Relaxed structures from a DFT study of SiH3(NMe2) adsorbed on bare Ti(0001)

They can include metastable forms and reference structures, such as a clean host or a free molecule. Learned potentials proposed many of the starting structures, and made any amorphous part.

A slab (C2H9NSiTi64, net moment 3.7 μB), relaxed in r2SCAN+rVV10 with the first 32 atoms held:
77
Lattice="11.7103 0 0 -5.8552 10.1414 0 0 0 28" pbc="T T F"
Ti 0 1.69 5
Ti 2.928 1.69 5
Ti 5.855 1.69 5
Ti 8.783 1.69 5
Ti -1.464 4.226 5
Ti 1.464 4.226 5
Ti 4.391 4.226 5
Ti 7.319 4.226 5
Ti -2.928 6.761 5
Ti 0 6.761 5
Ti 2.928 6.761 5
Ti 5.855 6.761 5
Ti -4.391 9.296 5
Ti -1.464 9.296 5
Ti 1.464 9.296 5
Ti 4.391 9.296 5
Ti 1.464 0.845 7.313
Ti 4.391 0.845 7.313
Ti 7.319 0.845 7.313
Ti 10.246 0.845 7.313
Ti 0 3.381 7.313
Ti 2.928 3.381 7.313
Ti 5.855 3.381 7.313
Ti 8.783 3.381 7.313
Ti -1.464 5.916 7.313
Ti 1.464 5.916 7.313
Ti 4.391 5.916 7.313
Ti 7.319 5.916 7.313
Ti -2.928 8.451 7.313
Ti 0 8.451 7.313
Ti 2.928 8.451 7.313
Ti 5.855 8.451 7.313
Ti 1.432 4.271 9.744
Ti -1.421 9.271 9.747
Ti 4.384 9.257 9.67
Ti 2.896 1.634 9.764
Ti 0.089 1.701 9.76
Ti 5.849 1.708 9.768
Ti 8.793 1.701 9.75
Ti -1.471 4.183 9.757
Ti 4.427 4.217 9.761
Ti 7.333 4.219 9.798
Ti -2.945 6.751 9.751
Ti 0.017 6.772 9.774
Ti 2.923 6.753 9.776
Ti 5.886 6.783 9.775
Ti 1.473 9.299 9.768
Ti -4.421 9.366 9.804
Ti 4.384 0.829 11.924
Ti 10.31 0.812 11.904
Ti 2.895 3.368 11.871
Ti -1.462 5.901 11.927
Ti -2.945 8.457 11.909
Ti 7.327 0.854 11.955
Ti 8.811 3.343 12.017
Ti -0.035 3.379 12.007
Ti 5.868 3.376 11.992
Ti 1.468 5.927 11.988
Ti 4.397 5.915 11.953
Ti 7.318 5.917 11.983
Ti 0.027 8.448 11.988
Ti 2.964 8.488 11.966
Ti 5.805 8.497 11.979
Ti 1.481 0.839 12.309
H 4.372 9.356 13.014
H 0.099 3.356 14.05
Si -0.3 1.848 14.065
N 1.362 1.115 14.482
H 2.389 2.959 14.632
H -5.377 9.362 14.832
H 3.307 1.546 15.189
C 2.315 2.006 15.161
H 10.672 1.642 15.349
H -3.66 9.472 15.262
C -4.612 10.011 15.263
H 1.99 2.209 16.191
H 0.961 0.094 16.3

A slab (C2H9NSiTi64, net moment 3.9 μB), relaxed in r2SCAN+rVV10 with the first 32 atoms held:
77
Lattice="11.7103 0 0 -5.8552 10.1414 0 0 0 28" pbc="T T F"
Ti 0 1.69 5
Ti 2.928 1.69 5
Ti 5.855 1.69 5
Ti 8.783 1.69 5
Ti -1.464 4.226 5
Ti 1.464 4.226 5
Ti 4.391 4.226 5
Ti 7.319 4.226 5
Ti -2.928 6.761 5
Ti 0 6.761 5
Ti 2.928 6.761 5
Ti 5.855 6.761 5
Ti -4.391 9.296 5
Ti -1.464 9.296 5
Ti 1.464 9.296 5
Ti 4.391 9.296 5
Ti 1.464 0.845 7.313
Ti 4.391 0.845 7.313
Ti 7.319 0.845 7.313
Ti 10.246 0.845 7.313
Ti 0 3.381 7.313
Ti 2.928 3.381 7.313
Ti 5.855 3.381 7.313
Ti 8.783 3.381 7.313
Ti -1.464 5.916 7.313
Ti 1.464 5.916 7.313
Ti 4.391 5.916 7.313
Ti 7.319 5.916 7.313
Ti -2.928 8.451 7.313
Ti 0 8.451 7.313
Ti 2.928 8.451 7.313
Ti 5.855 8.451 7.313
Ti -0.038 1.706 9.715
Ti 8.826 1.661 9.749
Ti 7.29 4.237 9.727
Ti -1.386 4.294 9.744
Ti -4.409 9.272 9.742
Ti -1.462 9.338 9.743
Ti 2.951 1.685 9.755
Ti 5.882 1.701 9.778
Ti 1.464 4.154 9.761
Ti 4.384 4.219 9.782
Ti -2.888 6.706 9.778
Ti -0.058 6.778 9.759
Ti 2.953 6.772 9.774
Ti 5.877 6.754 9.768
Ti 1.474 9.284 9.769
Ti 4.401 9.312 9.786
Ti 1.439 0.854 11.921
Ti 8.818 3.416 11.859
Ti 1.417 5.877 11.867
Ti -2.921 8.444 11.896
Ti -0.015 8.47 11.928
Ti 4.407 0.862 11.977
Ti 7.347 0.858 11.96
Ti 10.281 0.852 12.034
Ti 2.932 3.365 11.978
Ti 5.879 3.384 11.978
Ti 4.407 5.904 11.973
Ti 7.34 5.901 11.978
Ti 5.844 8.418 11.968
Ti 2.926 8.467 11.979
Ti -0.055 3.257 12.102
Ti -1.511 5.934 12.228
H 0.057 1.591 13.058
Si -1.59 4.014 14.039
H -0.064 3.595 14.053
N -1.265 5.798 14.42
H 0.846 5.641 14.518
H -3.317 6.123 14.829
C 0.023 6.13 15.046
H 0.185 7.213 15.023
C -2.339 6.423 15.212
H -2.265 7.513 15.155
H 9.565 3.487 15.322
H 0.048 5.793 16.091
H -2.268 6.117 16.264

A slab (C2H9NSiTi64, net moment 6.9 μB), relaxed in r2SCAN+rVV10 with the first 32 atoms held:
77
Lattice="11.7103 0 0 -5.8552 10.1414 0 0 0 28" pbc="T T F"
Ti 0 1.69 5
Ti 2.928 1.69 5
Ti 5.855 1.69 5
Ti 8.783 1.69 5
Ti -1.464 4.226 5
Ti 1.464 4.226 5
Ti 4.391 4.226 5
Ti 7.319 4.226 5
Ti -2.928 6.761 5
Ti 0 6.761 5
Ti 2.928 6.761 5
Ti 5.855 6.761 5
Ti -4.391 9.296 5
Ti -1.464 9.296 5
Ti 1.464 9.296 5
Ti 4.391 9.296 5
Ti 1.464 0.845 7.313
Ti 4.391 0.845 7.313
Ti 7.319 0.845 7.313
Ti 10.246 0.845 7.313
Ti 0 3.381 7.313
Ti 2.928 3.381 7.313
Ti 5.855 3.381 7.313
Ti 8.783 3.381 7.313
Ti -1.464 5.916 7.313
Ti 1.464 5.916 7.313
Ti 4.391 5.916 7.313
Ti 7.319 5.916 7.313
Ti -2.928 8.451 7.313
Ti 0 8.451 7.313
Ti 2.928 8.451 7.313
Ti 5.855 8.451 7.313
Ti 1.463 4.123 9.712
Ti -0.038 6.774 9.65
Ti 3.006 6.81 9.705
Ti -1.481 9.29 9.715
Ti -0.039 1.698 9.785
Ti 2.962 1.684 9.778
Ti 5.847 1.668 9.764
Ti 8.757 1.712 9.77
Ti -1.425 4.218 9.77
Ti 4.338 4.248 9.764
Ti 7.343 4.266 9.783
Ti 5.889 6.733 9.788
Ti -2.936 6.778 9.796
Ti 1.452 9.248 9.802
Ti -4.394 9.3 9.783
Ti 4.355 9.305 9.817
Ti 1.525 5.876 11.735
Ti 1.434 0.888 11.948
Ti 5.846 3.39 11.915
Ti 4.402 0.771 11.986
Ti 7.331 0.822 11.964
Ti 10.212 0.861 11.981
Ti 0.031 3.445 12.041
Ti 2.942 3.379 11.989
Ti 8.795 3.428 11.997
Ti -1.448 5.9 11.957
Ti 4.394 5.924 11.973
Ti -0.098 8.381 11.995
Ti 5.864 8.427 11.992
Ti -2.932 8.482 12.041
Ti 7.36 5.951 12.063
Ti 2.848 8.379 12.059
H -2.877 5.099 13.052
H -4.396 7.644 13.077
H -1.461 9.296 13.06
Si 0.356 6.491 13.776
N 0.121 6.403 15.466
H -1.042 8.144 15.535
H 1.24 4.645 15.672
C -0.604 7.412 16.214
C 0.718 5.373 16.294
H -1.412 6.954 16.796
H -0.052 4.849 16.872
H 0.061 7.939 16.911
H 1.439 5.804 17

A slab (C2H9NSiTi64, net moment 3.7 μB), relaxed in r2SCAN+rVV10 with the first 32 atoms held:
77
Lattice="11.7103 0 0 -5.8552 10.1414 0 0 0 28" pbc="T T F"
Ti 0 1.69 5
Ti 2.928 1.69 5
Ti 5.855 1.69 5
Ti 8.783 1.69 5
Ti -1.464 4.226 5
Ti 1.464 4.226 5
Ti 4.391 4.226 5
Ti 7.319 4.226 5
Ti -2.928 6.761 5
Ti 0 6.761 5
Ti 2.928 6.761 5
Ti 5.855 6.761 5
Ti -4.391 9.296 5
Ti -1.464 9.296 5
Ti 1.464 9.296 5
Ti 4.391 9.296 5
Ti 1.464 0.845 7.313
Ti 4.391 0.845 7.313
Ti 7.319 0.845 7.313
Ti 10.246 0.845 7.313
Ti 0 3.381 7.313
Ti 2.928 3.381 7.313
Ti 5.855 3.381 7.313
Ti 8.783 3.381 7.313
Ti -1.464 5.916 7.313
Ti 1.464 5.916 7.313
Ti 4.391 5.916 7.313
Ti 7.319 5.916 7.313
Ti -2.928 8.451 7.313
Ti 0 8.451 7.313
Ti 2.928 8.451 7.313
Ti 5.855 8.451 7.313
Ti -1.499 4.199 9.749
Ti 4.41 4.188 9.669
Ti 5.853 6.773 9.749
Ti 1.507 9.341 9.744
Ti 0.028 1.683 9.752
Ti 2.905 1.708 9.774
Ti 5.864 1.678 9.776
Ti 8.773 1.705 9.773
Ti 7.32 4.225 9.769
Ti 1.5 4.294 9.803
Ti 0.039 6.702 9.765
Ti -2.914 6.778 9.768
Ti 2.845 6.772 9.76
Ti 4.401 9.249 9.759
Ti -4.406 9.29 9.798
Ti -1.494 9.29 9.76
Ti 10.248 0.829 11.924
Ti 0.023 3.387 11.911
Ti -1.455 5.9 11.926
Ti 4.333 5.882 11.901
Ti 0.032 8.441 11.868
Ti 1.468 0.845 11.983
Ti 4.388 0.842 11.956
Ti 7.323 0.857 11.985
Ti 2.984 3.424 11.976
Ti 5.823 3.416 11.966
Ti 8.762 3.376 11.99
Ti 7.312 5.923 11.953
Ti -2.941 8.447 11.99
Ti 2.962 8.443 12.013
Ti 5.827 8.414 12.019
Ti 1.448 5.905 12.31
H 4.414 4.284 13.011
Si 3.234 6.909 14.067
H 2.829 8.414 14.059
N 1.577 6.165 14.486
H 0.539 8.002 14.651
H 2.474 4.274 14.82
H -0.368 6.579 15.204
C 0.621 7.046 15.174
H 0.758 4.371 15.257
C 1.707 4.915 15.258
H 3.978 6.698 15.347
H 0.949 7.244 16.204
H 1.991 5.134 16.295

A slab (C2H9NSiTi64, net moment 4.4 μB), relaxed in r2SCAN+rVV10 with the first 32 atoms held:
77
Lattice="11.7103 0 0 -5.8552 10.1414 0 0 0 28" pbc="T T F"
Ti 0 1.69 5
Ti 2.928 1.69 5
Ti 5.855 1.69 5
Ti 8.783 1.69 5
Ti -1.464 4.226 5
Ti 1.464 4.226 5
Ti 4.391 4.226 5
Ti 7.319 4.226 5
Ti -2.928 6.761 5
Ti 0 6.761 5
Ti 2.928 6.761 5
Ti 5.855 6.761 5
Ti -4.391 9.296 5
Ti -1.464 9.296 5
Ti 1.464 9.296 5
Ti 4.391 9.296 5
Ti 1.464 0.845 7.313
Ti 4.391 0.845 7.313
Ti 7.319 0.845 7.313
Ti 10.246 0.845 7.313
Ti 0 3.381 7.313
Ti 2.928 3.381 7.313
Ti 5.855 3.381 7.313
Ti 8.783 3.381 7.313
Ti -1.464 5.916 7.313
Ti 1.464 5.916 7.313
Ti 4.391 5.916 7.313
Ti 7.319 5.916 7.313
Ti -2.928 8.451 7.313
Ti 0 8.451 7.313
Ti 2.928 8.451 7.313
Ti 5.855 8.451 7.313
Ti 2.931 1.66 9.742
Ti 2.933 6.611 9.68
Ti 1.348 9.376 9.656
Ti 4.518 9.373 9.655
Ti 8.785 1.63 9.76
Ti 0.01 1.733 9.787
Ti 5.85 1.728 9.788
Ti -1.466 4.196 9.75
Ti 7.332 4.196 9.75
Ti 1.401 4.272 9.776
Ti 4.459 4.271 9.776
Ti -2.923 6.772 9.761
Ti 0.122 6.806 9.806
Ti 5.742 6.804 9.807
Ti -4.38 9.236 9.79
Ti -1.47 9.238 9.789
Ti 2.931 8.429 11.567
Ti 1.447 0.814 11.949
Ti 2.929 3.395 11.882
Ti 8.788 3.352 11.949
Ti -1.406 5.92 11.914
Ti 7.271 5.918 11.915
Ti 4.405 0.815 11.951
Ti 7.341 0.827 11.98
Ti 10.229 0.825 11.978
Ti 0.004 3.404 11.99
Ti 5.858 3.405 11.987
Ti -2.926 8.436 12.007
Ti 0.092 8.46 12.031
Ti 5.768 8.455 12.033
Ti 1.526 5.984 12.261
Ti 4.335 5.982 12.264
H 2.929 4.897 13.012
Si 2.93 7.439 13.864
H 1.649 6.447 14.117
H 4.21 6.446 14.12
N 2.93 8.217 15.405
H 1.646 9.911 15.396
H 4.22 9.907 15.398
H 0.84 8.333 15.529
H 5.02 8.325 15.532
C 1.724 8.9 15.83
C 4.138 8.895 15.831
H 1.714 8.996 16.92
H 4.146 8.992 16.922

A slab (C2H9NSiTi64, net moment 5.3 μB), relaxed in r2SCAN+rVV10 with the first 32 atoms held:
77
Lattice="11.7103 0 0 -5.8552 10.1414 0 0 0 28" pbc="T T F"
Ti 0 1.69 5
Ti 2.928 1.69 5
Ti 5.855 1.69 5
Ti 8.783 1.69 5
Ti -1.464 4.226 5
Ti 1.464 4.226 5
Ti 4.391 4.226 5
Ti 7.319 4.226 5
Ti -2.928 6.761 5
Ti 0 6.761 5
Ti 2.928 6.761 5
Ti 5.855 6.761 5
Ti -4.391 9.296 5
Ti -1.464 9.296 5
Ti 1.464 9.296 5
Ti 4.391 9.296 5
Ti 1.464 0.845 7.313
Ti 4.391 0.845 7.313
Ti 7.319 0.845 7.313
Ti 10.246 0.845 7.313
Ti 0 3.381 7.313
Ti 2.928 3.381 7.313
Ti 5.855 3.381 7.313
Ti 8.783 3.381 7.313
Ti -1.464 5.916 7.313
Ti 1.464 5.916 7.313
Ti 4.391 5.916 7.313
Ti 7.319 5.916 7.313
Ti -2.928 8.451 7.313
Ti 0 8.451 7.313
Ti 2.928 8.451 7.313
Ti 5.855 8.451 7.313
Ti 0.023 1.56 9.669
Ti 8.872 1.739 9.747
Ti -1.585 4.298 9.691
Ti 1.575 4.301 9.656
Ti -4.351 9.328 9.74
Ti 2.833 1.727 9.803
Ti 5.866 1.693 9.757
Ti 4.395 4.182 9.787
Ti 7.307 4.17 9.799
Ti -0.003 6.706 9.779
Ti 5.854 6.749 9.773
Ti -2.934 6.79 9.785
Ti 2.912 6.801 9.799
Ti -1.462 9.268 9.76
Ti 1.472 9.296 9.77
Ti 4.35 9.329 9.806
Ti 0.037 3.357 11.614
Ti 4.376 0.842 11.915
Ti 7.405 0.882 11.954
Ti 2.819 3.37 12.034
Ti 5.816 3.366 11.997
Ti -1.461 5.904 11.995
Ti 1.419 5.856 12.012
Ti 4.36 5.902 11.959
Ti 7.338 5.864 11.962
Ti 0.011 8.429 11.952
Ti -2.964 8.469 12
Ti 2.925 8.459 12.009
Ti 5.891 8.477 11.957
Ti 10.303 0.981 12.069
Ti 8.833 3.35 12.061
Ti 1.446 0.789 12.198
H 8.778 1.678 13.095
H -4.401 9.213 13.097
Si 0.581 2.572 13.826
H 1.406 1.211 14.04
H -0.344 4.817 15.155
N 0.46 2.915 15.502
C -0.126 4.148 15.989
H 1.242 1.083 16.161
H -1.063 3.956 16.529
C 0.795 1.99 16.566
H 0.562 4.659 16.673
H -0.098 1.708 17.139
H 1.509 2.446 17.263

A slab (C2H9NSiTi64, net moment 5.3 μB), relaxed in r2SCAN+rVV10 with the first 32 atoms held:
77
Lattice="11.7103 0 0 -5.8552 10.1414 0 0 0 28" pbc="T T F"
Ti 0 1.69 5
Ti 2.928 1.69 5
Ti 5.855 1.69 5
Ti 8.783 1.69 5
Ti -1.464 4.226 5
Ti 1.464 4.226 5
Ti 4.391 4.226 5
Ti 7.319 4.226 5
Ti -2.928 6.761 5
Ti 0 6.761 5
Ti 2.928 6.761 5
Ti 5.855 6.761 5
Ti -4.391 9.296 5
Ti -1.464 9.296 5
Ti 1.464 9.296 5
Ti 4.391 9.296 5
Ti 1.464 0.845 7.313
Ti 4.391 0.845 7.313
Ti 7.319 0.845 7.313
Ti 10.246 0.845 7.313
Ti 0 3.381 7.313
Ti 2.928 3.381 7.313
Ti 5.855 3.381 7.313
Ti 8.783 3.381 7.313
Ti -1.464 5.916 7.313
Ti 1.464 5.916 7.313
Ti 4.391 5.916 7.313
Ti 7.319 5.916 7.313
Ti -2.928 8.451 7.313
Ti 0 8.451 7.313
Ti 2.928 8.451 7.313
Ti 5.855 8.451 7.313
Ti 4.415 4.093 9.656
Ti 0.015 6.71 9.74
Ti 2.81 6.809 9.669
Ti 5.986 6.827 9.689
Ti 4.393 9.195 9.747
Ti 0.007 1.679 9.756
Ti 2.891 1.709 9.786
Ti 5.9 1.685 9.799
Ti 8.789 1.686 9.771
Ti -1.48 4.239 9.762
Ti 1.552 4.29 9.801
Ti 7.284 4.253 9.78
Ti -2.892 6.752 9.785
Ti -4.43 9.339 9.799
Ti -1.468 9.302 9.772
Ti 1.517 9.315 9.804
Ti 4.354 5.899 11.613
Ti 0.015 3.397 11.915
Ti 7.33 0.846 12.006
Ti 10.243 0.754 11.955
Ti 1.473 0.886 11.998
Ti 4.395 0.879 11.958
Ti 5.831 3.45 12.014
Ti 8.767 3.381 11.955
Ti 2.978 3.483 12.033
Ti -1.429 5.941 12
Ti 7.31 5.918 11.994
Ti 0.002 8.408 11.957
Ti -2.984 8.461 11.962
Ti 3.014 8.336 12.069
Ti 5.802 8.421 12.059
Ti 1.426 5.96 12.199
H -0.066 6.813 13.098
H 4.383 9.307 13.094
Si 3.404 5.823 13.825
H 1.813 5.79 14.041
H 5.809 5.48 15.153
N 3.764 5.767 15.501
C 5.124 5.646 15.986
H 1.792 6.046 16.161
H 5.44 6.555 16.514
C 2.8 5.97 16.565
H 5.213 4.802 16.681
H 3.019 6.889 17.124
H 2.828 5.133 17.274

A slab (C2H9NSiTi64, net moment 5.3 μB), relaxed in r2SCAN+rVV10 with the first 32 atoms held:
77
Lattice="11.7103 0 0 -5.8552 10.1414 0 0 0 28" pbc="T T F"
Ti 0 1.69 5
Ti 2.928 1.69 5
Ti 5.855 1.69 5
Ti 8.783 1.69 5
Ti -1.464 4.226 5
Ti 1.464 4.226 5
Ti 4.391 4.226 5
Ti 7.319 4.226 5
Ti -2.928 6.761 5
Ti 0 6.761 5
Ti 2.928 6.761 5
Ti 5.855 6.761 5
Ti -4.391 9.296 5
Ti -1.464 9.296 5
Ti 1.464 9.296 5
Ti 4.391 9.296 5
Ti 1.464 0.845 7.313
Ti 4.391 0.845 7.313
Ti 7.319 0.845 7.313
Ti 10.246 0.845 7.313
Ti 0 3.381 7.313
Ti 2.928 3.381 7.313
Ti 5.855 3.381 7.313
Ti 8.783 3.381 7.313
Ti -1.464 5.916 7.313
Ti 1.464 5.916 7.313
Ti 4.391 5.916 7.313
Ti 7.319 5.916 7.313
Ti -2.928 8.451 7.313
Ti 0 8.451 7.313
Ti 2.928 8.451 7.313
Ti 5.855 8.451 7.313
Ti -1.458 4.098 9.695
Ti 7.407 4.269 9.749
Ti 5.857 6.717 9.736
Ti -3.025 6.833 9.671
Ti 0.132 6.806 9.669
Ti 0.024 1.673 9.787
Ti 2.919 1.692 9.773
Ti 5.867 1.687 9.751
Ti 8.744 1.706 9.812
Ti 1.429 4.244 9.777
Ti 4.411 4.233 9.776
Ti 2.963 6.713 9.8
Ti -1.463 9.194 9.793
Ti -4.354 9.307 9.784
Ti 1.424 9.32 9.777
Ti 4.39 9.3 9.779
Ti -1.475 5.962 11.637
Ti 4.394 0.824 11.927
Ti 2.878 8.439 11.947
Ti 1.451 0.838 11.993
Ti 7.298 0.821 11.99
Ti 10.241 0.877 11.973
Ti -0.014 3.401 11.992
Ti 2.931 3.411 11.952
Ti 5.942 3.405 11.957
Ti 1.415 5.9 12.009
Ti 4.447 5.941 12.029
Ti -0.059 8.359 12.049
Ti 5.871 8.383 11.963
Ti 8.779 3.463 12.066
Ti 7.399 5.926 12.066
Ti -2.929 8.472 12.137
H 7.293 4.249 13.086
H 5.906 6.76 13.064
Si -1.977 6.826 13.841
H -2.78 8.209 14.021
H -0.664 4.813 15.2
N -1.814 6.533 15.521
C -1.1 5.377 16.026
H -2.932 8.193 16.154
H -1.771 4.712 16.583
C -2.406 7.336 16.573
H -0.29 5.685 16.7
H -3.121 6.746 17.16
H -1.634 7.705 17.259

A slab (C2H9NSiTi64, net moment 3.8 μB), relaxed in r2SCAN+rVV10 with the first 32 atoms held:
77
Lattice="11.7103 0 0 -5.8552 10.1414 0 0 0 28" pbc="T T F"
Ti 0 1.69 5
Ti 2.928 1.69 5
Ti 5.855 1.69 5
Ti 8.783 1.69 5
Ti -1.464 4.226 5
Ti 1.464 4.226 5
Ti 4.391 4.226 5
Ti 7.319 4.226 5
Ti -2.928 6.761 5
Ti 0 6.761 5
Ti 2.928 6.761 5
Ti 5.855 6.761 5
Ti -4.391 9.296 5
Ti -1.464 9.296 5
Ti 1.464 9.296 5
Ti 4.391 9.296 5
Ti 1.464 0.845 7.313
Ti 4.391 0.845 7.313
Ti 7.319 0.845 7.313
Ti 10.246 0.845 7.313
Ti 0 3.381 7.313
Ti 2.928 3.381 7.313
Ti 5.855 3.381 7.313
Ti 8.783 3.381 7.313
Ti -1.464 5.916 7.313
Ti 1.464 5.916 7.313
Ti 4.391 5.916 7.313
Ti 7.319 5.916 7.313
Ti -2.928 8.451 7.313
Ti 0 8.451 7.313
Ti 2.928 8.451 7.313
Ti 5.855 8.451 7.313
Ti -1.5 4.2 9.749
Ti 4.409 4.192 9.671
Ti 1.505 9.343 9.741
Ti 0.028 1.687 9.753
Ti 2.905 1.71 9.775
Ti 5.863 1.68 9.776
Ti 8.773 1.706 9.772
Ti 7.319 4.226 9.769
Ti 1.497 4.297 9.804
Ti 0.037 6.706 9.764
Ti -2.917 6.779 9.767
Ti 2.844 6.772 9.759
Ti 5.847 6.774 9.752
Ti -4.406 9.292 9.798
Ti -1.495 9.291 9.76
Ti 4.402 9.255 9.756
Ti 10.249 0.832 11.925
Ti 0.021 3.39 11.914
Ti -1.458 5.903 11.923
Ti 4.327 5.885 11.908
Ti 0.032 8.445 11.867
Ti 1.467 0.847 11.983
Ti 4.387 0.844 11.956
Ti 7.322 0.859 11.984
Ti 2.979 3.426 11.977
Ti 5.819 3.418 11.967
Ti 8.76 3.377 11.99
Ti 7.308 5.925 11.953
Ti -2.942 8.449 11.99
Ti 2.964 8.45 12.004
Ti 5.826 8.417 12.018
Ti 1.443 5.914 12.311
H 4.409 4.285 13.014
H 2.831 8.438 14.049
Si 3.22 6.928 14.067
N 1.554 6.206 14.483
H 0.54 8.059 14.617
H 2.422 4.308 14.849
H -0.392 6.656 15.178
C 0.604 7.109 15.152
H 0.705 4.435 15.275
C 1.661 4.966 15.274
H 3.955 6.714 15.351
H 0.926 7.316 16.181
H 1.942 5.196 16.31

A slab (C2H9NSiTi64, net moment 7.2 μB), relaxed in r2SCAN+rVV10 with the first 32 atoms held:
77
Lattice="11.7103 0 0 -5.8552 10.1414 0 0 0 28" pbc="T T F"
Ti 0 1.69 5
Ti 2.928 1.69 5
Ti 5.855 1.69 5
Ti 8.783 1.69 5
Ti -1.464 4.226 5
Ti 1.464 4.226 5
Ti 4.391 4.226 5
Ti 7.319 4.226 5
Ti -2.928 6.761 5
Ti 0 6.761 5
Ti 2.928 6.761 5
Ti 5.855 6.761 5
Ti -4.391 9.296 5
Ti -1.464 9.296 5
Ti 1.464 9.296 5
Ti 4.391 9.296 5
Ti 1.464 0.845 7.313
Ti 4.391 0.845 7.313
Ti 7.319 0.845 7.313
Ti 10.246 0.845 7.313
Ti 0 3.381 7.313
Ti 2.928 3.381 7.313
Ti 5.855 3.381 7.313
Ti 8.783 3.381 7.313
Ti -1.464 5.916 7.313
Ti 1.464 5.916 7.313
Ti 4.391 5.916 7.313
Ti 7.319 5.916 7.313
Ti -2.928 8.451 7.313
Ti 0 8.451 7.313
Ti 2.928 8.451 7.313
Ti 5.855 8.451 7.313
Ti 0.005 1.677 9.635
Ti 1.497 4.218 9.743
Ti 0 6.716 9.748
Ti 5.847 1.645 9.777
Ti 2.952 1.72 9.773
Ti 8.762 1.734 9.764
Ti -1.503 4.221 9.764
Ti 4.378 4.239 9.787
Ti 7.344 4.218 9.787
Ti -2.904 6.791 9.773
Ti 2.918 6.783 9.785
Ti 5.852 6.754 9.788
Ti -4.415 9.263 9.768
Ti -1.5 9.318 9.775
Ti 1.517 9.304 9.769
Ti 4.4 9.263 9.758
Ti 1.471 0.837 11.915
Ti 10.23 0.834 11.887
Ti 0.002 3.368 11.879
Ti 5.85 3.365 11.941
Ti 0.005 8.444 11.897
Ti 4.357 0.836 12.021
Ti 7.349 0.829 11.993
Ti 2.9 3.38 12.023
Ti -1.468 5.912 11.965
Ti 1.465 5.901 11.954
Ti 4.383 5.948 12.004
Ti 7.334 5.923 11.955
Ti 5.829 8.449 12.037
Ti -2.948 8.491 12.014
Ti 2.958 8.467 12.048
Ti 8.814 3.369 12.051
H 2.863 0.033 13.037
H 8.841 0.04 13.018
H 4.392 7.597 13.086
Si -0.029 1.707 13.786
N -0.205 1.577 15.481
H -5.067 9.877 15.578
H -1.278 3.366 15.655
C 0.377 0.492 16.248
C -0.83 2.603 16.293
H 11.326 0.02 16.88
H 1.184 0.852 16.897
H 10.093 2.168 16.92
H -0.1 3.089 16.951

A slab (C2H9NSiTi64, net moment 6.8 μB), relaxed in r2SCAN+rVV10 with the first 32 atoms held:
77
Lattice="11.7103 0 0 -5.8552 10.1414 0 0 0 28" pbc="T T F"
Ti 0 1.69 5
Ti 2.928 1.69 5
Ti 5.855 1.69 5
Ti 8.783 1.69 5
Ti -1.464 4.226 5
Ti 1.464 4.226 5
Ti 4.391 4.226 5
Ti 7.319 4.226 5
Ti -2.928 6.761 5
Ti 0 6.761 5
Ti 2.928 6.761 5
Ti 5.855 6.761 5
Ti -4.391 9.296 5
Ti -1.464 9.296 5
Ti 1.464 9.296 5
Ti 4.391 9.296 5
Ti 1.464 0.845 7.313
Ti 4.391 0.845 7.313
Ti 7.319 0.845 7.313
Ti 10.246 0.845 7.313
Ti 0 3.381 7.313
Ti 2.928 3.381 7.313
Ti 5.855 3.381 7.313
Ti 8.783 3.381 7.313
Ti -1.464 5.916 7.313
Ti 1.464 5.916 7.313
Ti 4.391 5.916 7.313
Ti 7.319 5.916 7.313
Ti -2.928 8.451 7.313
Ti 0 8.451 7.313
Ti 2.928 8.451 7.313
Ti 5.855 8.451 7.313
Ti 2.902 1.693 9.709
Ti -0.002 6.656 9.707
Ti -1.496 9.312 9.655
Ti 1.544 9.343 9.708
Ti 5.848 1.65 9.797
Ti -0.015 1.689 9.779
Ti 8.74 1.694 9.824
Ti -1.509 4.232 9.779
Ti 1.493 4.218 9.777
Ti 4.381 4.202 9.764
Ti 7.293 4.257 9.771
Ti -2.889 6.764 9.774
Ti 2.871 6.782 9.766
Ti 5.878 6.801 9.782
Ti -4.386 9.313 9.804
Ti 4.43 9.267 9.789
Ti 0.071 8.399 11.737
Ti -0.038 3.415 11.942
Ti 4.388 5.928 11.914
Ti 4.275 0.797 11.973
Ti 10.248 0.813 11.999
Ti 1.45 0.888 12.034
Ti 2.934 3.315 11.987
Ti 5.871 3.36 11.964
Ti 8.74 3.392 11.98
Ti 1.478 5.909 11.988
Ti -1.433 5.967 12.031
Ti 7.337 5.971 12.001
Ti -2.886 8.444 11.979
Ti 2.935 8.458 11.975
Ti 7.217 0.761 12.07
Ti 5.908 8.488 12.063
H -0.002 0.039 13.079
H 2.923 1.697 13.057
H -4.33 7.64 13.059
Si -1.059 9.106 13.773
H 2.958 0.249 15.461
N -1.229 9.125 15.473
H 0.415 7.861 15.768
C -2.254 9.875 16.174
C -0.324 8.41 16.353
H 4.05 0.481 16.84
H -2.874 9.207 16.784
H -0.873 7.694 16.977
H 0.207 9.103 17.018
